Relaxed structures: P21/c Ba2TiO4(10-1) on Fm-3m Na2O(110)

1 cell of Ba2TiO4(10-1) on 4 of Na2O(110), with [010] along [1-10]; the film is strained by +4.0% and +0.9% in the plane and −1.9% along its normal. The learned potential PET-MAD placed the film on the substrate, for up to three pairs of terminations. DFT then relaxed up to 6 Å on each side of the interface, with the rest of the substrate held and the rest of the film rigid, and the same atoms of each slab alone.

The interface (24 Ba, 80 Na, 88 O and 12 Ti atoms), relaxed in r2SCAN+rVV10:
204
Lattice="7.723 0 0 0 10.922 0 0 0 50.4" pbc="T T F"
Na 0.003 1.464 7.321
Na 3.864 1.464 7.321
Na 0.002 3.99 7.324
Na 3.864 3.99 7.324
Na 0.003 6.925 7.321
Na 3.864 6.925 7.321
Na 0.002 9.451 7.324
Na 3.864 9.451 7.324
O 1.933 2.729 7.476
O 5.794 2.729 7.476
O 1.933 8.19 7.476
O 5.794 8.19 7.476
O 0 -0.001 9.212
O 3.862 -0.001 9.212
O 0 5.46 9.212
O 3.862 5.46 9.212
Na 1.932 1.36 9.297
Na 5.793 1.36 9.297
Na 1.931 4.098 9.295
Na 5.792 4.098 9.295
Na 1.932 6.821 9.297
Na 5.793 6.821 9.297
Na 1.931 9.559 9.295
Na 5.792 9.559 9.295
Na 0 1.367 11.207
Na 3.862 1.367 11.207
O 1.932 2.73 11.225
O 5.794 2.73 11.225
Na 0 4.093 11.207
Na 3.861 4.093 11.207
Na 0 6.829 11.207
Na 3.862 6.829 11.207
O 1.932 8.191 11.225
O 5.794 8.191 11.225
Na 0 9.554 11.207
Na 3.861 9.554 11.207
O 0 0 13.127
O 3.862 0 13.127
Na 1.931 1.365 13.127
Na 5.792 1.365 13.127
Na 1.931 4.096 13.127
Na 5.792 4.096 13.127
O 0 5.461 13.127
O 3.862 5.461 13.127
Na 1.931 6.826 13.127
Na 5.792 6.826 13.127
Na 1.931 9.557 13.127
Na 5.792 9.557 13.127
Na 0 1.365 15.057
Na 3.862 1.365 15.057
O 1.931 2.731 15.057
O 5.792 2.731 15.057
Na 0 4.096 15.057
Na 3.862 4.096 15.057
Na 0 6.826 15.057
Na 3.862 6.826 15.057
O 1.931 8.192 15.057
O 5.792 8.192 15.057
Na 0 9.557 15.057
Na 3.862 9.557 15.057
O 0 0 16.988
O 3.862 0 16.988
Na 1.931 1.365 16.988
Na 5.792 1.365 16.988
Na 1.931 4.096 16.988
Na 5.792 4.096 16.988
O 0 5.461 16.988
O 3.862 5.461 16.988
Na 1.931 6.826 16.988
Na 5.792 6.826 16.988
Na 1.931 9.557 16.988
Na 5.792 9.557 16.988
Na 0 1.365 18.919
Na 3.862 1.365 18.919
O 1.931 2.731 18.919
O 5.792 2.731 18.919
Na 0 4.096 18.919
Na 3.862 4.096 18.919
Na 0 6.826 18.919
Na 3.862 6.826 18.919
O 1.931 8.192 18.919
O 5.792 8.192 18.919
Na 0 9.557 18.919
Na 3.862 9.557 18.919
Na 1.913 1.363 20.806
Na 1.98 4.109 20.848
Na 5.783 4.093 20.808
O 0.003 5.483 20.847
Na 1.913 6.838 20.838
Na 5.774 9.544 20.836
O 3.862 10.894 20.834
Na 5.84 1.35 20.857
O 3.866 5.482 20.865
Na 5.776 6.818 20.877
Na 1.908 9.562 20.882
O 0 10.897 20.864
Na 3.784 1.353 22.694
O 5.873 2.715 22.698
O 2.009 2.751 22.684
Na 7.663 4.087 22.709
Na 3.724 6.838 22.794
Na 0.023 6.861 22.791
O 1.87 8.232 22.846
Na 3.881 9.502 22.781
Na 7.565 9.534 22.803
Na 0.167 1.393 22.887
Na 4.037 4.057 22.873
O 5.736 8.124 22.851
Na 5.683 1.184 24.319
Na 1.87 4.278 24.297
Na 5.714 6.46 24.466
Na 1.826 9.924 24.465
O 3.815 10.837 24.623
O 3.74 5.51 24.714
O 7.714 5.539 24.691
O 7.572 10.871 24.705
Na 1.829 6.842 24.892
Na 5.65 9.595 24.934
Na 2.32 1.723 24.988
Na 6.159 3.733 24.991
O 4.576 2.337 25.869
O 0.757 3.17 25.86
Ti 0.396 4.713 26.806
Ti 4.229 0.866 26.923
Ba 7.639 0.998 27.067
Ba 3.776 4.56 27.078
O 1.267 6.433 27.098
O 2.473 0.641 27.24
O 6.368 4.811 27.224
O 5.133 10.114 27.191
Ba 6.615 7.6 27.439
Ba 2.753 8.868 27.483
O 1.139 4.038 28.424
O 4.854 1.628 28.5
O 4.236 7.073 28.477
O 0.36 9.341 28.497
Ba 6.514 3.399 29.819
O 0.326 1.001 29.872
Ba 1.516 6.148 29.873
O 6.672 6.404 29.859
Ba 2.66 2.288 30.009
O 2.741 10.011 30.04
Ti 0.941 10.212 29.986
Ba 5.336 10.385 30.002
Ti 4.887 6.465 30.072
O 4.101 4.815 30.343
O 4.455 7.591 31.396
O 5.145 1.669 31.464
O 0.161 9.616 31.487
O 0.834 3.682 31.56
O 1.231 6.458 32.535
O 2.547 1.025 32.759
Ba 2.678 9.028 32.842
Ba 0.002 1.066 32.853
Ti 0.464 4.837 32.913
Ti 4.329 1.175 33.02
Ba 3.858 4.953 33.076
Ba 6.54 7.906 33.091
O 6.407 4.997 33.179
O 5.088 10.471 33.392
O 4.707 2.314 34.382
O 4.01 7.317 34.449
O 1.276 4.343 34.47
O 0.605 9.326 34.549
O 0.202 1.181 35.516
O 6.61 6.674 35.742
Ba 6.482 3.758 35.826
Ba 1.435 6.716 35.837
Ti 0.973 10.485 35.897
Ti 4.829 6.827 36.005
Ba 2.622 2.635 36.075
Ba 5.3 10.604 36.062
O 2.753 10.648 36.164
O 4.071 5.201 36.381
O 5.145 2.047 37.433
O 4.455 7.969 37.365
O 0.834 4.061 37.53
O 0.161 9.994 37.456
O 1.222 6.884 38.434
Ba 0.011 1.446 38.799
O 2.574 1.5 38.814
Ti 0.455 5.271 38.843
Ba 2.648 9.369 38.813
Ti 4.361 1.54 39.014
Ba 3.796 5.461 39.043
O 6.408 5.458 39.174
Ba 6.55 8.325 39.163
O 4.997 10.787 39.42
O 4.767 2.709 40.348
O 4.19 7.727 40.319
O 1.166 4.7 40.399
O 0.762 9.922 40.617
O 0.163 1.888 41.375
Ba 6.504 4.226 41.543
Ba 2.62 3.094 41.723
O 4.108 5.286 41.9
Ti 0.767 0.271 41.966
Ti 4.552 7.053 41.974
O 6.389 7.141 42.074
Ba 4.804 10.363 42.243
O 2.499 0.566 42.481
Ba 0.93 8.136 42.7
O 3.609 8.176 43.033
O 7.399 10.36 43.133

The strained slab of P21/c Ba2TiO4(10-1) alone (24 Ba, 48 O and 12 Ti atoms), relaxed in r2SCAN+rVV10:
84
Lattice="7.723 0 0 0 10.922 0 0 0 30.72" pbc="T T F"
O 5.6 1.321 6.688
O 1.685 3.5 6.754
Ba 4.345 3.537 7.171
O 2.788 0.194 7.387
Ba 0.475 1.328 7.617
O 6.631 4.54 7.735
Ti 0.744 4.605 7.834
Ti 4.532 0.474 7.867
O 1.203 6.365 7.944
Ba 2.678 8.588 8.159
Ba 6.514 7.407 8.278
O 5.147 9.775 8.438
O 4.564 1.725 9.229
O 4.143 6.95 9.421
O 1.106 3.881 9.47
O 0.505 8.925 9.488
O 0.292 0.866 10.415
Ba 6.478 3.325 10.685
O 6.603 6.181 10.669
Ba 1.497 6.155 10.78
Ti 0.923 10.107 10.806
Ba 2.648 2.271 11.018
Ti 4.831 6.372 10.984
O 2.715 10.131 10.972
Ba 5.287 10.212 11.024
O 4.05 4.757 11.379
O 4.454 7.578 12.299
O 5.144 1.656 12.367
O 0.16 9.602 12.389
O 0.833 3.669 12.463
O 1.23 6.445 13.437
O 2.546 1.012 13.661
Ba 2.677 9.015 13.745
Ba 0.001 1.052 13.756
Ti 0.463 4.823 13.816
Ti 4.328 1.162 13.922
Ba 3.858 4.94 13.979
Ba 6.539 7.893 13.994
O 6.406 4.984 14.082
O 5.087 10.457 14.295
O 4.706 2.3 15.284
O 1.275 4.329 15.373
O 4.01 7.304 15.352
O 0.604 9.312 15.452
O 0.201 1.168 16.419
O 6.61 6.66 16.645
Ba 6.481 3.744 16.729
Ba 1.435 6.702 16.74
Ti 0.972 10.472 16.8
Ti 4.828 6.813 16.908
Ba 2.621 2.622 16.978
Ba 5.3 10.591 16.965
O 2.752 10.634 17.067
O 4.07 5.188 17.284
O 5.144 2.034 18.336
O 4.454 7.956 18.268
O 0.833 4.047 18.432
O 0.16 9.98 18.359
O 1.221 6.87 19.337
Ba 0.01 1.433 19.702
O 2.573 1.487 19.717
Ti 0.454 5.258 19.745
Ba 2.648 9.355 19.716
Ti 4.36 1.526 19.916
Ba 3.796 5.447 19.946
O 6.407 5.445 20.076
Ba 6.55 8.311 20.066
O 4.996 10.774 20.322
O 4.189 7.714 21.222
O 4.766 2.696 21.25
O 1.165 4.686 21.302
O 0.761 9.909 21.52
O 0.162 1.875 22.277
Ba 6.503 4.212 22.446
Ba 2.619 3.08 22.626
O 4.108 5.273 22.802
Ti 0.766 0.258 22.869
Ti 4.552 7.04 22.877
O 6.389 7.128 22.977
Ba 4.804 10.35 23.145
O 2.498 0.552 23.384
Ba 0.929 8.123 23.603
O 3.608 8.163 23.935
O 7.399 10.347 24.036
